Relaxed structures from a DFT study of the aqueous oxidation of the Ge-Si bond of GeH(GeH3)2-SiH3 (a cluster model of SiGe) by H2O2; 3 further explicit waters

They can include metastable forms and fragments. Learned potentials proposed many of the starting structures.

The reactants' complex (3 Ge, 18 H, 5 O and 1 Si atoms, singlet), relaxed in B3LYP-D4 in a continuum of water:
27
pbc="F F F"
Ge 2.709 -0.152 -0.611
Ge 0.588 -1.309 -0.28
Ge -0.797 -1.069 -2.276
Si 0.97 -3.62 0.192
O -2.202 0.735 2.665
O -1.698 2.022 3.084
O -2.741 1.317 0.087
O 0.738 2.014 1.913
O -0.278 2.365 -0.643
H 3.465 0.029 0.723
H 3.61 -0.961 -1.569
H 2.481 1.241 -1.233
H -0.15 -0.67 0.916
H -2.297 -1.197 -1.928
H -0.572 0.31 -2.932
H -0.447 -2.157 -3.313
H 1.683 -4.252 -0.949
H 1.803 -3.787 1.413
H -0.311 -4.346 0.401
H -2.45 0.9 1.712
H -0.281 3.27 -0.993
H -2.911 0.53 -0.453
H -1.885 1.674 -0.248
H -0.77 2.022 2.715
H 1.092 1.112 1.937
H 0.455 2.142 0.978
H 0.196 1.838 -1.308

The products' complex (3 Ge, 18 H, 5 O and 1 Si atoms, singlet), relaxed in B3LYP-D4 in a continuum of water:
27
pbc="F F F"
Ge 2.84 0.04 1.676
Ge 1.135 -1.513 0.884
Ge -0.953 -1.603 2.153
Si -0.071 -1.652 -2.065
O -1.378 2.069 -2.511
O 0.718 -0.919 -0.82
O 1.019 1.83 -1.087
O -2.574 1.024 -0.253
O -0.507 2.121 1.187
H 3.65 -0.638 2.798
H 2.188 1.317 2.233
H 3.786 0.411 0.518
H 1.705 -2.931 0.637
H -0.906 -2.785 3.142
H -1.162 -0.299 2.944
H -2.139 -1.802 1.187
H 0.486 -3.008 -2.31
H -1.522 -1.785 -1.779
H 0.113 -0.813 -3.274
H -1.42 1.449 -3.255
H 1.031 0.849 -1.011
H 0.254 1.997 -1.685
H 0.134 2.072 0.434
H -1.88 1.631 -1.781
H -2.536 0.059 -0.174
H -0.144 1.523 1.858
H -1.866 1.356 0.355

An intermediate (3 Ge, 18 H, 5 O and 1 Si atoms, singlet), relaxed in B3LYP-D4 in a continuum of water:
27
pbc="F F F"
Ge 0.388 -0.338 -2.977
Ge -0.326 -1.065 -0.758
Ge -1.091 -3.374 -0.974
Si -2.15 0.321 0.007
O -1.227 2.359 1.858
O -0.707 1.222 1.108
O 1.475 2.153 -0.015
O 2.881 0.946 1.636
O 0.888 0.064 2.859
H -0.827 -0.106 -3.904
H 1.17 0.997 -2.909
H 1.309 -1.369 -3.671
H 0.958 -1.099 0.11
H 0.022 -4.3 -1.517
H -2.288 -3.475 -1.946
H -1.552 -3.955 0.383
H -2.38 1.692 -0.549
H -2.84 0.02 1.295
H -3.162 -0.396 -0.911
H -1.535 2.956 1.151
H 0.819 -0.902 2.791
H 2.361 1.498 0.878
H 0.587 1.817 0.334
H 3.373 1.577 2.191
H 1.554 1.798 -0.915
H 2.102 0.528 2.221
H 0.197 0.431 2.223
